Relaxed structures: P-3m1 CaI2(0001) on I-42d CuBS2(101)

6 cells of CaI2(0001) on 4 of CuBS2(101), with [11-20] along [1-3-1]; the film is strained by +2.3% and −3.7% in the plane and +0.8% along its normal. The learned potential PET-MAD placed the film on the substrate, for up to three pairs of terminations. DFT then relaxed up to 6 Å on each side of the interface, with the rest of the substrate held and the rest of the film rigid, and the same atoms of each slab alone.

The interface (40 B, 18 Ca, 40 Cu, 36 I and 80 S atoms), relaxed in r2SCAN+rVV10:
214
Lattice="7.4615 5.1469 0 -4.9743 10.2938 0 0 0 56" pbc="T T F"
S 1.211 3.147 7.479
S -1.276 8.294 7.479
S 3.699 8.294 7.479
S 1.211 13.441 7.479
S 0.979 6.211 8.108
S 5.953 6.211 8.108
S -1.509 11.358 8.108
S 3.466 11.358 8.108
B 0.268 4.503 8.296
B 5.242 4.503 8.296
B -2.219 9.65 8.296
B 2.755 9.65 8.296
B 2.464 2.561 8.784
B -0.024 7.708 8.784
B 4.951 7.708 8.784
B 2.464 12.855 8.784
S -1.321 4.152 9.126
S 3.653 4.152 9.126
S -3.808 9.299 9.126
S 1.166 9.299 9.126
Cu -0.063 0.728 9.854
Cu -2.55 5.875 9.854
Cu 2.424 5.875 9.854
Cu -0.063 11.022 9.854
S 1.515 2.241 10.442
S -0.972 7.388 10.442
S 4.003 7.388 10.442
S 1.515 12.535 10.442
Cu 0.007 3.855 10.936
Cu 4.981 3.855 10.936
Cu -2.48 9.002 10.936
Cu 2.494 9.002 10.936
S 1.241 5.572 11.749
S 6.215 5.572 11.749
S -1.246 10.719 11.749
S 3.728 10.719 11.749
B 2.484 1.873 12.068
B -0.003 7.02 12.068
B 4.971 7.02 12.068
B 2.484 12.167 12.068
S -1.506 3.468 12.603
S 3.468 3.468 12.603
S -3.994 8.615 12.603
S 0.981 8.615 12.603
B 2.487 5.055 13.148
B 0 10.202 13.148
B 4.974 10.202 13.148
B 2.487 15.349 13.148
S 1.244 1.368 13.462
S -1.244 6.515 13.462
S 3.731 6.515 13.462
S 1.244 11.662 13.462
Cu 0 3.083 14.236
Cu -2.487 8.229 14.236
Cu 2.487 8.229 14.236
Cu 0 13.376 14.236
S 1.507 4.67 14.781
S 6.481 4.67 14.781
S -0.981 9.817 14.781
S 3.994 9.817 14.781
Cu 0 6.257 15.325
Cu 4.974 6.257 15.325
Cu -2.487 11.404 15.325
Cu 2.487 11.404 15.325
S -1.244 2.824 16.1
S 3.731 2.824 16.1
S -3.731 7.971 16.1
S 1.244 7.971 16.1
B 2.487 4.284 16.414
B 0 9.431 16.414
B 4.974 9.431 16.414
B 2.487 14.578 16.414
S 0.981 0.725 16.958
S -1.507 5.872 16.958
S 3.468 5.872 16.958
S 0.981 11.018 16.958
B 0 2.312 17.502
B -2.487 7.459 17.502
B 2.487 7.459 17.502
B 0 12.606 17.502
S 1.244 3.772 17.817
S -1.244 8.919 17.817
S 3.731 8.919 17.817
S 1.244 14.066 17.817
Cu 0 5.486 18.591
Cu 4.974 5.486 18.591
Cu -2.487 10.633 18.591
Cu 2.487 10.633 18.591
S 1.507 7.074 19.136
S 6.481 7.074 19.136
S -0.981 12.22 19.136
S 3.994 12.22 19.136
Cu 2.487 3.514 19.68
Cu 0 8.661 19.68
Cu 4.974 8.661 19.68
Cu 2.487 13.808 19.68
S -1.244 5.228 20.455
S 3.731 5.228 20.455
S -3.731 10.375 20.455
S 1.244 10.375 20.455
B 0 1.541 20.769
B -2.487 6.688 20.769
B 2.487 6.688 20.769
B 0 11.835 20.769
S 0.981 3.128 21.313
S -1.506 8.275 21.313
S 3.468 8.275 21.313
S 0.981 13.422 21.313
B 0 4.716 21.858
B 4.974 4.716 21.858
B -2.487 9.863 21.858
B 2.487 9.863 21.858
S 1.244 6.176 22.172
S 6.218 6.176 22.172
S -1.244 11.323 22.172
S 3.731 11.323 22.172
Cu 2.487 2.743 22.946
Cu 0 7.89 22.946
Cu 4.974 7.89 22.946
Cu 2.487 13.037 22.946
S -0.982 4.329 23.489
S 3.988 4.332 23.491
S -3.464 9.48 23.494
S 1.505 9.475 23.498
Cu -2.499 5.897 24.036
Cu -0.004 11.05 24.038
Cu -0.03 0.745 24.052
Cu 2.45 5.89 24.054
S 1.226 2.468 24.785
S -1.248 7.618 24.787
S 3.706 7.615 24.781
S 1.243 12.774 24.788
B -0.001 3.932 25.12
B 4.977 3.934 25.116
B -2.461 9.077 25.116
B 2.495 9.07 25.131
S 0.958 5.516 25.697
S 5.927 5.521 25.685
S -1.49 10.662 25.672
S 3.477 10.657 25.669
B 2.425 1.929 26.212
B -0.077 7.11 26.237
B 4.881 7.111 26.225
B 2.467 12.25 26.201
S 3.664 3.437 26.505
S -1.319 3.453 26.502
S -3.737 8.576 26.504
S 1.212 8.571 26.537
Cu 0.186 0.175 27.022
Cu 0.238 10.515 27.046
Cu -2.308 5.386 27.097
Cu 2.678 5.362 27.064
S 1.802 1.458 27.949
Cu 0.039 2.594 27.878
Cu 0.097 12.948 27.877
S -0.726 6.7 27.976
S 4.251 6.707 27.963
S 1.868 11.828 27.954
Cu 2.365 7.69 28.147
Cu -2.478 7.912 28.14
I 1.643 7.237 30.846
I -2.73 8.894 30.81
I 5.22 9.68 30.855
I 5.728 5.403 30.996
I 1.989 2.963 31.083
I 0.997 11.417 31.159
Ca -1.054 6.874 32.519
Ca -0.641 2.606 32.721
Ca 3.145 5.208 32.787
Ca 2.699 9.457 32.776
Ca -1.548 11.155 32.832
Ca 2.224 13.715 32.807
I 0.475 4.95 34.45
I 0.048 9.064 34.476
I 3.923 11.746 34.478
I 4.272 7.48 34.561
I -4.109 10.873 34.567
I -0.353 13.45 34.604
I 2.093 2.861 37.98
I -2.052 4.577 37.98
I 5.824 5.435 37.98
I 1.678 7.15 37.98
I -2.467 8.866 37.98
I 1.264 11.44 37.98
Ca -0.497 2.571 39.777
Ca 3.233 5.144 39.777
Ca -0.912 6.86 39.777
Ca 2.819 9.433 39.777
Ca -1.326 11.149 39.777
Ca 2.404 13.722 39.777
I 0.641 4.853 41.572
I 4.372 7.427 41.572
I 0.227 9.142 41.572
I -3.919 10.858 41.572
I 3.957 11.716 41.572
I -0.188 13.431 41.572
I 2.219 2.842 45.014
I -1.926 4.557 45.014
I 5.95 5.415 45.014
I 1.804 7.131 45.014
I -2.341 8.846 45.014
I 1.39 11.42 45.014
Ca -0.364 2.552 46.805
Ca 3.367 5.125 46.805
Ca -0.778 6.841 46.805
Ca 2.952 9.414 46.805
Ca -1.193 11.13 46.805
Ca 2.538 13.703 46.805
I 0.781 4.835 48.589
I 4.512 7.408 48.589
I 0.367 9.124 48.589
I -3.779 10.839 48.589
I 4.097 11.697 48.589
I -0.048 13.413 48.589

The strained slab of P-3m1 CaI2(0001) alone (18 Ca and 36 I atoms), relaxed in r2SCAN+rVV10:
54
Lattice="7.4615 5.1469 0 -4.9743 10.2938 0 0 0 30.72" pbc="T T F"
I 1.958 2.888 6.541
I -2.187 4.604 6.541
I 5.689 5.462 6.541
I 1.543 7.177 6.541
I -2.602 8.893 6.541
I 1.129 11.466 6.541
Ca -0.628 2.597 8.326
Ca 3.103 5.17 8.326
Ca -1.043 6.886 8.326
Ca 2.688 9.459 8.326
Ca -1.457 11.175 8.326
Ca 2.274 13.748 8.326
I 0.518 4.88 10.115
I 4.249 7.454 10.115
I 0.103 9.169 10.115
I -4.042 10.885 10.115
I 3.834 11.743 10.115
I -0.311 13.459 10.115
I 2.113 2.867 13.571
I -2.032 4.582 13.571
I 5.844 5.44 13.571
I 1.699 7.156 13.571
I -2.447 8.872 13.571
I 1.284 11.445 13.571
Ca -0.477 2.576 15.367
Ca 3.254 5.149 15.367
Ca -0.892 6.865 15.367
Ca 2.839 9.439 15.367
Ca -1.306 11.154 15.367
Ca 2.424 13.728 15.367
I 0.661 4.859 17.162
I 4.392 7.432 17.162
I 0.247 9.148 17.162
I -3.899 10.863 17.162
I 3.977 11.721 17.162
I -0.168 13.437 17.162
I 2.239 2.847 20.604
I -1.906 4.563 20.604
I 5.97 5.421 20.604
I 1.824 7.136 20.604
I -2.321 8.852 20.604
I 1.41 11.425 20.604
Ca -0.344 2.557 22.395
Ca 3.387 5.131 22.395
Ca -0.758 6.846 22.395
Ca 2.973 9.42 22.395
Ca -1.173 11.135 22.395
Ca 2.558 13.709 22.395
I 0.801 4.84 24.179
I 4.532 7.413 24.179
I 0.387 9.129 24.179
I -3.759 10.845 24.179
I 4.117 11.703 24.179
I -0.028 13.418 24.179

The interface (40 B, 18 Ca, 40 Cu, 36 I and 80 S atoms), relaxed in r2SCAN+rVV10:
214
Lattice="7.4615 5.1469 0 -4.9743 10.2938 0 0 0 56" pbc="T T F"
S -0.648 5.088 7.267
S 4.327 5.088 7.267
S -3.135 10.235 7.267
S 1.84 10.235 7.267
Cu 2.574 3.954 7.418
Cu 0.087 9.101 7.418
Cu 5.061 9.101 7.418
Cu 2.574 14.247 7.418
Cu 0.241 1.209 8.238
Cu -2.246 6.356 8.238
Cu 2.728 6.356 8.238
Cu 0.241 11.503 8.238
S 1.191 3.138 8.787
S -1.296 8.284 8.787
S 3.678 8.284 8.787
S 1.191 13.431 8.787
B -0.045 4.648 9.033
B 4.929 4.648 9.033
B -2.533 9.795 9.033
B 2.442 9.795 9.033
S 0.982 6.222 9.604
S 5.957 6.222 9.604
S -1.505 11.369 9.604
S 3.47 11.369 9.604
B 2.497 2.661 10.165
B 0.01 7.808 10.165
B 4.984 7.808 10.165
B 2.497 12.955 10.165
S -1.253 4.126 10.475
S 3.721 4.126 10.475
S -3.74 9.273 10.475
S 1.234 9.273 10.475
Cu -0.012 0.695 11.247
Cu -2.5 5.842 11.247
Cu 2.475 5.842 11.247
Cu -0.012 10.989 11.247
S 1.515 2.265 11.791
S -0.973 7.412 11.791
S 4.002 7.412 11.791
S 1.515 12.559 11.791
Cu 0 3.853 12.335
Cu 4.974 3.853 12.335
Cu -2.487 9 12.335
Cu 2.487 9 12.335
S 1.244 5.567 13.109
S 6.218 5.567 13.109
S -1.244 10.714 13.109
S 3.731 10.714 13.109
B 2.487 1.881 13.423
B 0 7.027 13.423
B 4.974 7.027 13.423
B 2.487 12.174 13.423
S -1.506 3.468 13.968
S 3.468 3.468 13.968
S -3.994 8.615 13.968
S 0.981 8.615 13.968
B 2.487 5.055 14.512
B 0 10.202 14.512
B 4.974 10.202 14.512
B 2.487 15.349 14.512
S 1.244 1.368 14.826
S -1.244 6.515 14.826
S 3.731 6.515 14.826
S 1.244 11.662 14.826
Cu 0 3.083 15.601
Cu -2.487 8.229 15.601
Cu 2.487 8.229 15.601
Cu 0 13.376 15.601
S 1.507 4.67 16.145
S 6.481 4.67 16.145
S -0.981 9.817 16.145
S 3.994 9.817 16.145
Cu 0 6.257 16.69
Cu 4.974 6.257 16.69
Cu -2.487 11.404 16.69
Cu 2.487 11.404 16.69
S -1.244 2.824 17.464
S 3.731 2.824 17.464
S -3.731 7.971 17.464
S 1.244 7.971 17.464
B 2.487 4.284 17.778
B 0 9.431 17.778
B 4.974 9.431 17.778
B 2.487 14.578 17.778
S 0.981 0.725 18.323
S -1.507 5.872 18.323
S 3.468 5.872 18.323
S 0.981 11.018 18.323
B 0 2.312 18.867
B -2.487 7.459 18.867
B 2.487 7.459 18.867
B 0 12.606 18.867
S 1.244 3.772 19.181
S -1.244 8.919 19.181
S 3.731 8.919 19.181
S 1.244 14.066 19.181
Cu 0 5.486 19.956
Cu 4.974 5.486 19.956
Cu -2.487 10.633 19.956
Cu 2.487 10.633 19.956
S 1.507 7.074 20.5
S 6.481 7.074 20.5
S -0.981 12.22 20.5
S 3.994 12.22 20.5
Cu 2.487 3.514 21.045
Cu 0 8.661 21.045
Cu 4.974 8.661 21.045
Cu 2.487 13.808 21.045
S -1.244 5.228 21.819
S 3.731 5.228 21.819
S -3.731 10.375 21.819
S 1.244 10.375 21.819
B 0 1.541 22.133
B -2.487 6.688 22.133
B 2.487 6.688 22.133
B 0 11.835 22.133
S 0.981 3.128 22.678
S -1.506 8.275 22.678
S 3.468 8.275 22.678
S 0.981 13.422 22.678
B -0.01 4.722 23.215
B 4.963 4.721 23.221
B -2.497 9.869 23.219
B 2.476 9.868 23.221
S 1.24 6.169 23.541
S 6.214 6.17 23.544
S -1.249 11.32 23.541
S 3.726 11.318 23.542
Cu -0.01 7.88 24.35
Cu 2.47 2.733 24.362
Cu 4.959 7.88 24.359
Cu 2.474 13.028 24.356
S -0.982 4.351 24.831
S 3.99 4.35 24.842
S -3.469 9.497 24.837
S 1.498 9.499 24.84
Cu -0.065 0.721 25.444
Cu -2.551 5.871 25.439
Cu 2.409 5.863 25.445
Cu -0.063 11.027 25.439
S -1.319 7.59 26.14
S 3.631 7.589 26.137
S 1.163 12.745 26.148
S 1.159 2.443 26.153
B -0.03 4.03 26.488
B 4.948 4.034 26.499
B -2.504 9.172 26.486
B 2.453 9.175 26.497
B 2.752 2.088 26.972
B 0.258 7.233 26.983
B 5.222 7.24 26.952
B 2.751 12.384 26.97
S 0.967 5.522 27.178
S 5.942 5.536 27.172
S -1.51 10.673 27.16
S 3.459 10.675 27.16
S 3.701 3.432 27.797
S -1.309 3.456 27.758
S -3.748 8.577 27.787
S 1.211 8.575 27.805
I -0.932 7.328 31.045
I 3.22 5.658 31.088
I 2.836 9.926 31.086
I -1.392 11.628 31.129
I -0.465 3.028 31.214
I 2.34 14.239 31.163
Ca 0.228 9.624 32.839
Ca 4.745 3.626 32.908
Ca 0.644 5.359 32.899
Ca 4.37 7.918 32.911
Ca 3.949 12.209 32.874
Ca 1.047 1.032 32.995
I 2.195 3.359 34.717
I -1.949 5.071 34.676
I 5.889 5.897 34.722
I 1.776 7.645 34.671
I -2.321 9.303 34.685
I 1.36 11.896 34.656
I -0.352 3.043 38.12
I 3.379 5.616 38.12
I -0.766 7.332 38.12
I 2.964 9.905 38.12
I -1.181 11.621 38.12
I 2.55 14.194 38.12
Ca 1.203 1.036 39.917
Ca 4.934 3.61 39.917
Ca 0.789 5.325 39.917
Ca -3.357 7.041 39.917
Ca 4.519 7.899 39.917
Ca 0.374 9.614 39.917
I 2.342 3.319 41.712
I -1.804 5.035 41.712
I 6.072 5.892 41.712
I 1.927 7.608 41.712
I -2.218 9.324 41.712
I 1.513 11.897 41.712
I -0.226 3.023 45.154
I 3.505 5.597 45.154
I -0.64 7.312 45.154
I 3.09 9.886 45.154
I -1.055 11.601 45.154
I 2.676 14.175 45.154
Ca 1.337 1.018 46.945
Ca 5.067 3.591 46.945
Ca 0.922 5.307 46.945
Ca -3.223 7.022 46.945
Ca 4.653 7.88 46.945
Ca 0.508 9.596 46.945
I 2.482 3.3 48.729
I -1.664 5.016 48.729
I 6.213 5.874 48.729
I 2.067 7.589 48.729
I -2.078 9.305 48.729
I 1.653 11.879 48.729
